Relaxed structures: Zr2V3Ir

Films of Zr2V3Ir with (10-10) faces were cut to different thicknesses. Each has the bulk's composition, and bare surfaces. Indices refer to the conventional cell of the ordered crystal (P63/mmc). The in-plane lattice was held at the bulk's, and all atoms relaxed.

The (10-10) surface of Zr2V3Ir (P63/mmc), 4.4 Å film, relaxed in r2SCAN:
12
Lattice="5.1938 0 0 0 8.476 0 0 0 16.0275" pbc="T T F"
Zr 0 0.564 6.604
Zr 0 3.674 6.604
V 2.597 2.119 6.812
V 1.215 6.357 7.378
V 3.979 6.357 7.378
Ir 2.597 0 8.014
Ir 2.597 4.238 8.014
V 1.215 2.119 8.649
V 3.979 2.119 8.649
V 2.597 6.357 9.216
Zr 0 4.802 9.423
Zr 0 7.912 9.423

The (10-10) surface of Zr2V3Ir (P63/mmc), 4.4 Å film, relaxed in PBEsol:
12
Lattice="5.1362 0 0 0 8.4484 0 0 0 16.0275" pbc="T T F"
Zr 0 0.561 6.622
Zr 0 3.664 6.622
V 2.568 2.112 6.83
V 1.19 6.336 7.352
V 3.946 6.336 7.352
Ir 2.568 0 8.014
Ir 2.568 4.224 8.014
V 1.19 2.112 8.675
V 3.946 2.112 8.675
V 2.568 6.336 9.197
Zr 0 4.785 9.405
Zr 0 7.888 9.405

The (10-10) surface of Zr2V3Ir (P63/mmc), 8.9 Å film, relaxed in r2SCAN:
24
Lattice="5.1938 0 0 0 8.476 0 0 0 20.4753" pbc="T T F"
Zr 0 0.525 6.581
Zr 0 3.713 6.581
V 2.597 2.119 6.782
V 1.21 6.357 7.292
V 3.984 6.357 7.292
Ir 2.597 4.328 7.943
Ir 2.597 8.386 7.943
V 1.242 2.119 8.717
V 3.951 2.119 8.717
Zr 0 4.763 9.505
Zr 0 7.952 9.505
V 2.597 6.357 9.56
V 0 2.119 10.915
Zr 2.597 0.525 10.97
Zr 2.597 3.713 10.97
V 1.354 6.357 11.758
V 3.839 6.357 11.758
Ir 0 0.09 12.532
Ir 0 4.148 12.532
V 1.387 2.119 13.183
V 3.806 2.119 13.183
V 0 6.357 13.694
Zr 2.597 4.763 13.894
Zr 2.597 7.951 13.894

The (10-10) surface of Zr2V3Ir (P63/mmc), 8.9 Å film, relaxed in PBEsol:
24
Lattice="5.1362 0 0 0 8.4484 0 0 0 20.4753" pbc="T T F"
Zr 0 0.533 6.632
Zr 0 3.692 6.632
V 2.568 2.112 6.782
V 1.192 6.336 7.312
V 3.944 6.336 7.312
Ir 2.568 4.291 7.963
Ir 2.568 8.381 7.963
V 1.23 2.112 8.763
V 3.906 2.112 8.763
Zr 0 4.745 9.511
Zr 0 7.928 9.511
V 2.568 6.336 9.557
V 0 2.112 10.918
Zr 2.568 0.52 10.964
Zr 2.568 3.704 10.964
V 1.338 6.336 11.713
V 3.798 6.336 11.713
Ir 0 0.067 12.513
Ir 0 4.157 12.513
V 1.376 2.112 13.163
V 3.76 2.112 13.163
V 0 6.336 13.694
Zr 2.568 4.757 13.843
Zr 2.568 7.916 13.843

The (10-10) surface of Zr2V3Ir (P63/mmc), 13.3 Å film, relaxed in r2SCAN:
36
Lattice="5.1938 0 0 0 8.476 0 0 0 24.9232" pbc="T T F"
Zr 0 0.539 6.554
Zr 0 3.699 6.554
V 2.597 2.119 6.752
V 1.212 6.357 7.254
V 3.981 6.357 7.254
Ir 2.597 4.316 7.919
Ir 2.597 8.398 7.919
V 1.246 2.119 8.714
V 3.948 2.119 8.714
Zr 0 4.767 9.463
V 2.597 6.357 9.515
Zr 0 7.947 9.463
V 0 2.119 10.909
Zr 2.597 0.491 10.952
Zr 2.597 3.747 10.952
V 1.325 6.357 11.719
V 3.868 6.357 11.719
Ir 0 0 12.462
Ir 0 4.238 12.462
V 1.325 2.119 13.204
V 3.868 2.119 13.204
Zr 2.597 4.729 13.971
V 0 6.357 14.014
Zr 2.597 7.985 13.971
V 2.597 2.119 15.409
Zr 0 0.529 15.46
Zr 0 3.709 15.46
V 1.246 6.357 16.209
V 3.948 6.357 16.209
Ir 2.597 0.078 17.004
Ir 2.597 4.16 17.004
V 1.212 2.119 17.669
V 3.981 2.119 17.669
V 2.597 6.357 18.172
Zr 0 4.777 18.37
Zr 0 7.937 18.37

The (10-10) surface of Zr2V3Ir (P63/mmc), 13.3 Å film, relaxed in PBEsol:
36
Lattice="5.1362 0 0 0 8.4484 0 0 0 24.9232" pbc="T T F"
Zr 0 0.545 6.634
Zr 0 3.679 6.634
V 2.568 2.112 6.745
V 1.194 6.336 7.309
V 3.942 6.336 7.309
Ir 2.568 4.27 7.962
Ir 2.568 8.403 7.962
V 1.233 2.112 8.782
V 3.904 2.112 8.782
Zr 0 4.746 9.498
V 2.568 6.336 9.528
Zr 0 7.927 9.498
V 0 2.112 10.928
Zr 2.568 0.488 10.972
Zr 2.568 3.736 10.972
V 1.312 6.336 11.714
V 3.824 6.336 11.714
Ir 0 0 12.462
Ir 0 4.224 12.462
V 1.312 2.112 13.21
V 3.824 2.112 13.21
Zr 2.568 4.712 13.952
V 0 6.336 13.996
Zr 2.568 7.96 13.952
Zr 0 0.521 15.426
V 2.568 2.112 15.395
Zr 0 3.703 15.426
V 1.233 6.336 16.141
V 3.904 6.336 16.141
Ir 2.568 0.046 16.961
Ir 2.568 4.179 16.961
V 1.194 2.112 17.614
V 3.942 2.112 17.614
V 2.568 6.336 18.178
Zr 0 4.769 18.29
Zr 0 7.903 18.29
